Relaxed structures: In2Ga3P3Se3

In In2Ga3P3Se3, a fraction x of the Se atoms was replaced by Te. Every composition used one cell of 11 atoms with 3 of these sites, and the atoms and the lattice relaxed.

In2Ga3P3Se3 (Pmm2), relaxed in LDA (VASP):
{"group": "Pmm2", "cell": {"a": 3.894, "b": 11.924, "c": 5.484}, "sites": [["Ga", "1a", 0, 0, 0.0087], ["Ga", "2h", 0.5, 0.1557, 0.5053], ["In", "2g", 0, 0.3339, 0.0109], ["P", "1c", 0.5, 0, 0.7661], ["P", "2g", 0, 0.1566, 0.2635], ["Se", "1b", 0, 0.5, 0.2908], ["Se", "2h", 0.5, 0.339, 0.695]]}

In2Ga3P3Se3 (Pmm2), relaxed in MS0 (VASP):
{"group": "Pmm2", "cell": {"a": 3.965, "b": 12.197, "c": 5.579}, "sites": [["Ga", "1a", 0, 0, 0.0127], ["Ga", "2h", 0.5, 0.1528, 0.5017], ["In", "2g", 0, 0.3328, 0.0105], ["P", "1c", 0.5, 0, 0.7671], ["P", "2g", 0, 0.1559, 0.2638], ["Se", "1b", 0, 0.5, 0.2771], ["Se", "2h", 0.5, 0.3306, 0.7031]]}

In2Ga3P3Se3 (Pmm2), relaxed in HISS (our DFT code):
{"group": "Pmm2", "cell": {"a": 3.932, "b": 12.092, "c": 5.542}, "sites": [["Ga", "1a", 0, 0, 0.0077], ["Ga", "2h", 0.5, 0.1534, 0.5037], ["In", "2g", 0, 0.3323, 0.0119], ["P", "1c", 0.5, 0, 0.7653], ["P", "2g", 0, 0.1557, 0.2629], ["Se", "1b", 0, 0.5, 0.2756], ["Se", "2h", 0.5, 0.3308, 0.7046]]}

In2Ga3P3TeSe2 (Pmm2), relaxed in PBEsol (our DFT code):
{"group": "Pmm2", "cell": {"a": 3.944, "b": 12.453, "c": 5.539}, "sites": [["Ga", "1a", 0, 0, 0.0061], ["Ga", "2h", 0.5, 0.1491, 0.5022], ["In", "2g", 0, 0.3239, 0.0108], ["P", "1c", 0.5, 0, 0.7647], ["P", "2g", 0, 0.1513, 0.2616], ["Se", "2h", 0.5, 0.3248, 0.6963], ["Te", "1b", 0, 0.5, 0.3025]]}

In2Ga3P3TeSe2 (Pmm2), relaxed in LDA (VASP):
{"group": "Pmm2", "cell": {"a": 3.911, "b": 12.337, "c": 5.488}, "sites": [["Ga", "1a", 0, 0, 0.0057], ["Ga", "2h", 0.5, 0.1495, 0.502], ["In", "2g", 0, 0.3243, 0.0108], ["P", "1c", 0.5, 0, 0.7644], ["P", "2g", 0, 0.1515, 0.2614], ["Se", "2h", 0.5, 0.3261, 0.6951], ["Te", "1b", 0, 0.5, 0.3065]]}

In2Ga3P3TeSe2 (Pmm2), relaxed in MS0 (VASP):
{"group": "Pmm2", "cell": {"a": 3.982, "b": 12.588, "c": 5.572}, "sites": [["Ga", "1a", 0, 0, 0.0019], ["Ga", "2h", 0.5, 0.1493, 0.5006], ["In", "2g", 0, 0.3236, 0.0131], ["P", "1c", 0.5, 0, 0.7613], ["P", "2g", 0, 0.1505, 0.2606], ["Se", "2h", 0.5, 0.3202, 0.7043], ["Te", "1b", 0, 0.5, 0.2948]]}

In2Ga3P3TeSe2 (Pmm2), relaxed in HISS (our DFT code):
{"group": "Pmm2", "cell": {"a": 3.954, "b": 12.479, "c": 5.543}, "sites": [["Ga", "1a", 0, 0, 0.0047], ["Ga", "2h", 0.5, 0.148, 0.5005], ["In", "2g", 0, 0.3236, 0.0115], ["P", "1c", 0.5, 0, 0.7632], ["P", "2g", 0, 0.151, 0.2606], ["Se", "2h", 0.5, 0.319, 0.7049], ["Te", "1b", 0, 0.5, 0.2923]]}

In2Ga3P3Te2Se (Pmm2), relaxed in PBEsol (our DFT code):
{"group": "Pmm2", "cell": {"a": 4.019, "b": 12.208, "c": 5.659}, "sites": [["Ga", "1a", 0, 0, 0.9992], ["Ga", "2h", 0.5, 0.1491, 0.4973], ["In", "2g", 0, 0.3303, 0.0306], ["P", "1c", 0.5, 0, 0.7637], ["P", "2g", 0, 0.1508, 0.2624], ["Se", "1b", 0, 0.5, 0.2924], ["Te", "2h", 0.5, 0.3453, 0.6896]]}

In2Ga3P3Te2Se (Pmm2), relaxed in HISS (our DFT code):
{"group": "Pmm2", "cell": {"a": 4.025, "b": 12.235, "c": 5.675}, "sites": [["Ga", "1a", 0, 0, 0.9982], ["Ga", "2h", 0.5, 0.1479, 0.4956], ["In", "2g", 0, 0.3299, 0.0317], ["P", "1c", 0.5, 0, 0.7621], ["P", "2g", 0, 0.1506, 0.2614], ["Se", "1b", 0, 0.5, 0.2822], ["Te", "2h", 0.5, 0.3396, 0.6977]]}

In2Ga3P3Te2Se (Pmm2), relaxed in LDA (CP2K):
{"group": "Pmm2", "cell": {"a": 3.994, "b": 12.132, "c": 5.624}, "sites": [["Ga", "1a", 0, 0, 0.9988], ["Ga", "2h", 0.5, 0.1491, 0.4973], ["In", "2g", 0, 0.33, 0.0304], ["P", "1c", 0.5, 0, 0.7636], ["P", "2g", 0, 0.1506, 0.2625], ["Se", "1b", 0, 0.5, 0.293], ["Te", "2h", 0.5, 0.3455, 0.6896]]}

In2Ga3P3Te3 (Pmm2), relaxed in MS0 (VASP):
{"group": "Pmm2", "cell": {"a": 4.045, "b": 12.603, "c": 5.783}, "sites": [["Ga", "1a", 0, 0, 0.993], ["Ga", "2h", 0.5, 0.1482, 0.4925], ["In", "2g", 0, 0.3214, 0.0317], ["P", "1c", 0.5, 0, 0.7553], ["P", "2g", 0, 0.1465, 0.2593], ["Te", "1b", 0, 0.5, 0.3006], ["Te", "2h", 0.5, 0.3337, 0.6996]]}

In2Ga3P3Te3 (Pmm2), relaxed in HISS (our DFT code):
{"group": "Pmm2", "cell": {"a": 4.042, "b": 12.616, "c": 5.692}, "sites": [["Ga", "1a", 0, 0, 0.9956], ["Ga", "2h", 0.5, 0.1429, 0.4927], ["In", "2g", 0, 0.3205, 0.0313], ["P", "1c", 0.5, 0, 0.7601], ["P", "2g", 0, 0.1458, 0.2596], ["Te", "1b", 0, 0.5, 0.2951], ["Te", "2h", 0.5, 0.3279, 0.6986]]}

In2Ga3P3Te3 (Pmm2), relaxed in LDA (CP2K):
{"group": "Pmm2", "cell": {"a": 3.998, "b": 12.54, "c": 5.65}, "sites": [["Ga", "1a", 0, 0, 0.9969], ["Ga", "2h", 0.5, 0.1435, 0.4952], ["In", "2g", 0, 0.3192, 0.0302], ["P", "1c", 0.5, 0, 0.7625], ["P", "2g", 0, 0.1452, 0.2617], ["Te", "1b", 0, 0.5, 0.3028], ["Te", "2h", 0.5, 0.3334, 0.6894]]}
